Relaxed crystal structures

CuZnP4O12 (C2/c), relaxed in r2SCAN+U:
{"group": "C2/c", "cell": {"a": 12.178, "b": 8.193, "c": 9.668, "beta": 118.99}, "sites": [["Cu", "4c", 0.25, 0.25, 0], ["Zn", "4e", 0, 0.5557, 0.25], ["P", "8f", 0.0091, 0.2372, 0.4742], ["P", "8f", 0.1956, 0.0014, 0.6949], ["O", "8f", 0.0398, 0.3825, 0.4107], ["O", "8f", 0.0386, 0.2549, 0.9096], ["O", "8f", 0.088, 0.1253, 0.1701], ["O", "8f", 0.1313, 0.1234, 0.549], ["O", "8f", 0.205, 0.4136, 0.8278], ["O", "8f", 0.2384, 0.0817, 0.8488]]}

TbCu(SO4)(OH)3 (Pnma), relaxed in r2SCAN+U:
{"group": "Pnma", "cell": {"a": 14.048, "b": 6.181, "c": 6.34}, "sites": [["Tb", "4c", 0.0808, 0.25, 0.4357], ["Cu", "4a", 0, 0, 0], ["H", "4c", 0.1334, 0.25, -0.0396], ["H", "8d", 0.1015, 0.5711, 0.7182], ["S", "4c", 0.3072, 0.25, 0.7319], ["O", "4c", 0.0807, 0.25, 0.0602], ["O", "4c", 0.2029, 0.25, 0.696], ["O", "4c", 0.3599, 0.25, 0.5313], ["O", "8d", 0.0383, 0.5115, 0.6997], ["O", "8d", 0.169, 0.5558, 0.3578]]}

SrCaCu(PO4)2 (P-1), relaxed in r2SCAN+U:
{"group": "P-1", "cell": {"a": 5.824, "b": 6.789, "c": 9.141, "alpha": 108.24, "beta": 103.16, "gamma": 98.28}, "sites": [["Sr", "2i", 0.2105, 0.1927, 0.4272], ["Ca", "2i", 0.519, 0.4204, 0.1678], ["Cu", "2i", 0.1482, 0.8435, 0.042], ["P", "2i", 0.1199, 0.5848, 0.2703], ["P", "2i", 0.3481, 0.0315, 0.7939], ["O", "2i", 0.0973, 0.4036, 0.1085], ["O", "2i", 0.0934, 0.457, 0.6636], ["O", "2i", 0.1515, 0.9314, 0.8567], ["O", "2i", 0.1353, 0.7968, 0.2408], ["O", "2i", 0.2358, 0.9957, 0.6185], ["O", "2i", 0.3613, 0.5799, 0.3819], ["O", "2i", 0.4364, 0.0835, 0.1865], ["O", "2i", 0.456, 0.2688, 0.8985]]}

SrCaCu(PO4)2 (Cm), relaxed in r2SCAN+U:
{"group": "Cm", "cell": {"a": 11.275, "b": 5.068, "c": 6.47, "beta": 107.6}, "sites": [["Sr", "2a", 0.321, 0, 0.282], ["Ca", "2a", 0.6564, 0, 0.7247], ["Cu", "2a", -0.0134, 0, -0.0023], ["P", "2a", 0.1382, 0.5, 0.2139], ["P", "2a", 0.8415, 0.5, 0.7843], ["O", "4b", 0.1197, 0.2563, 0.0597], ["O", "4b", 0.8518, 0.2532, 0.9333], ["O", "2a", 0.273, 0.5, 0.3601], ["O", "2a", 0.7106, 0.5, 0.623], ["O", "2a", 0.0483, 0.5, 0.3472], ["O", "2a", 0.9427, 0.5, 0.6744]]}

KCuPO4·H2O (P21/c), relaxed in r2SCAN+U:
{"group": "P2_1/c", "cell": {"a": 10.51, "b": 6.793, "c": 6.693, "beta": 93.4}, "sites": [["K", "4e", 0.182, 0.0766, 0.4565], ["Cu", "4e", 0.4933, 0.2045, 0.721], ["H", "4e", 0.0884, 0.6202, 0.3362], ["H", "4e", 0.1015, 0.7205, 0.6685], ["P", "4e", 0.323, 0.5316, 0.4968], ["O", "4e", 0.0481, 0.6711, 0.2115], ["O", "4e", 0.1868, 0.5299, 0.5569], ["O", "4e", 0.3367, 0.1165, 0.8244], ["O", "4e", 0.3671, 0.7417, 0.4441], ["O", "4e", 0.417, 0.0348, 0.1788]]}

KCuPO4·H2O (P21/c), relaxed in r2SCAN+U:
{"group": "P2_1/c", "cell": {"a": 7.52, "b": 9.258, "c": 6.888, "beta": 85.66}, "sites": [["K", "4e", 0.2001, 0.8441, 0.0987], ["Cu", "4e", 0.1775, 0.1546, 0.3154], ["P", "4e", 0.1938, 1.0142, 0.6695], ["O", "4e", 0.2245, 0.975, 0.4508], ["O", "4e", 0.1264, 0.1723, 0.6779], ["O", "4e", 0.0489, 0.9134, 0.768], ["O", "4e", 0.3621, 0.9945, 0.7782], ["O", "4e", 0.4272, 0.2157, 0.3451], ["H", "4e", 0.5102, 0.1383, 0.2881], ["H", "4e", 0.4404, 0.3094, 0.2794]]}
